Relaxed crystal structures

In4Sn (R-3m), relaxed in r2SCAN+rVV10:
{"group": "R-3m", "cell": {"a": 3.34, "c": 40.362}, "sites": [["Sn", "3a", 0, 0, 0], ["In", "6c", 0, 0, 0.4005], ["In", "6c", 0, 0, 0.1997]]}

Ga4Sn (R-3m), relaxed in r2SCAN+rVV10:
{"group": "R-3m", "cell": {"a": 3.519, "c": 28.333}, "sites": [["Sn", "3a", 0, 0, 0], ["Ga", "6c", 0, 0, 0.407], ["Ga", "6c", 0, 0, 0.1978]]}

Ga4Ge (R-3m), no spin, relaxed in r2SCAN+rVV10:
{"group": "R-3m", "cell": {"a": 3.013, "c": 34.108}, "sites": [["Ge", "3a", 0, 0, 0], ["Ga", "6c", 0, 0, 0.401], ["Ga", "6c", 0, 0, 0.1994]]}

SnSb4 (R-3m), no spin, relaxed in r2SCAN+rVV10:
{"group": "R-3m", "cell": {"a": 4.259, "c": 57.681}, "sites": [["Sn", "6c", 0, 0, 0.2469], ["Sb", "6c", 0, 0, 0.0472], ["Sb", "6c", 0, 0, 0.153], ["Sb", "6c", 0, 0, 0.353], ["Sb", "6c", 0, 0, 0.4455]]}

Ag4Sn (R-3m), relaxed in r2SCAN+rVV10:
{"group": "R-3m", "cell": {"a": 3.027, "c": 35.309}, "sites": [["Sn", "3a", 0, 0, 0], ["Ag", "6c", 0, 0, 0.4042], ["Ag", "6c", 0, 0, 0.1986]]}

Ag4Sn (R-3m), relaxed in vdW-DF-cx:
{"group": "R-3m", "cell": {"a": 3.02, "c": 35.196}, "sites": [["Sn", "3a", 0, 0, 0], ["Ag", "6c", 0, 0, 0.404], ["Ag", "6c", 0, 0, 0.1986]]}

Au4Sn (R-3m), relaxed in r2SCAN+rVV10:
{"group": "R-3m", "cell": {"a": 3.538, "c": 27.806}, "sites": [["Sn", "3a", 0, 0, 0], ["Au", "6c", 0, 0, 0.4014], ["Au", "6c", 0, 0, 0.1991]]}

Ag2Au2Sn (R-3m), relaxed in r2SCAN+rVV10:
{"group": "R-3m", "cell": {"a": 3.016, "c": 35.508}, "sites": [["Sn", "3a", 0, 0, 0], ["Au", "6c", 0, 0, 0.4042], ["Ag", "6c", 0, 0, 0.1982]]}

Au3Sn2 (R-3m), relaxed in r2SCAN+rVV10:
{"group": "R-3m", "cell": {"a": 3.845, "c": 25.698}, "sites": [["Au", "3a", 0, 0, 0], ["Sn", "6c", 0, 0, 0.403], ["Au", "6c", 0, 0, 0.1989]]}

Au4Sn (R-3m), relaxed in vdW-DF-cx:
{"group": "R-3m", "cell": {"a": 4.735, "c": 14.234}, "sites": [["Sn", "3a", 0, 0, 0], ["Au", "6c", 0, 0, 0.4018], ["Au", "6c", 0, 0, 0.2012]]}

Cu4Sn (R-3m), relaxed in vdW-DF-cx:
{"group": "R-3m", "cell": {"a": 4.235, "c": 13.019}, "sites": [["Sn", "3a", 0, 0, 0], ["Cu", "6c", 0, 0, 0.407], ["Cu", "6c", 0, 0, 0.2041]]}

Cu4Sn (R-3m), relaxed in r2SCAN+rVV10:
{"group": "R-3m", "cell": {"a": 4.217, "c": 12.96}, "sites": [["Sn", "3a", 0, 0, 0], ["Cu", "6c", 0, 0, 0.4071], ["Cu", "6c", 0, 0, 0.2041]]}

Cu2Ag2Sn (R-3m), relaxed in vdW-DF-cx:
{"group": "R-3m", "cell": {"a": 4.459, "c": 13.754}, "sites": [["Sn", "3a", 0, 0, 0], ["Cu", "6c", 0, 0, 0.4078], ["Ag", "6c", 0, 0, 0.2095]]}

Cu2Au2Sn (R-3m), relaxed in vdW-DF-cx:
{"group": "R-3m", "cell": {"a": 4.478, "c": 13.83}, "sites": [["Sn", "3a", 0, 0, 0], ["Cu", "6c", 0, 0, 0.4094], ["Au", "6c", 0, 0, 0.2139]]}

Cu2Ag2Sn (R-3m), relaxed in r2SCAN+rVV10:
{"group": "R-3m", "cell": {"a": 4.451, "c": 13.741}, "sites": [["Sn", "3a", 0, 0, 0], ["Cu", "6c", 0, 0, 0.4073], ["Ag", "6c", 0, 0, 0.2096]]}

Cu2Ag2Sn (P21/m), relaxed in r2SCAN+rVV10:
{"group": "P2_1/m", "cell": {"a": 5.1, "b": 4.479, "c": 7.195, "beta": 106.62}, "sites": [["Sn", "2e", 0.2496, 0.25, 0.7724], ["Cu", "2e", 0.0366, 0.25, 0.3863], ["Cu", "2e", 0.4137, 0.25, 0.1954], ["Ag", "2e", 0.6585, 0.25, 0.5826], ["Ag", "2e", 0.8332, 0.25, -0.0005]]}

Cu2Ag2Sn (P4/m), relaxed in r2SCAN+rVV10:
{"group": "P4/m", "cell": {"a": 6.328, "c": 3.938}, "sites": [["Sn", "1a", 0, 0, 0], ["Sn", "1d", 0.5, 0.5, 0.5], ["Cu", "4j", 0.1986, 0.4022, 0], ["Ag", "4k", 0.6898, 0.895, 0.5]]}

Ag4Sn (R-3m), relaxed in r2SCAN+rVV10:
{"group": "R-3m", "cell": {"a": 4.691, "c": 14.308}, "sites": [["Sn", "3a", 0, 0, 0], ["Ag", "6c", 0, 0, 0.4012], ["Ag", "6c", 0, 0, 0.1988]]}
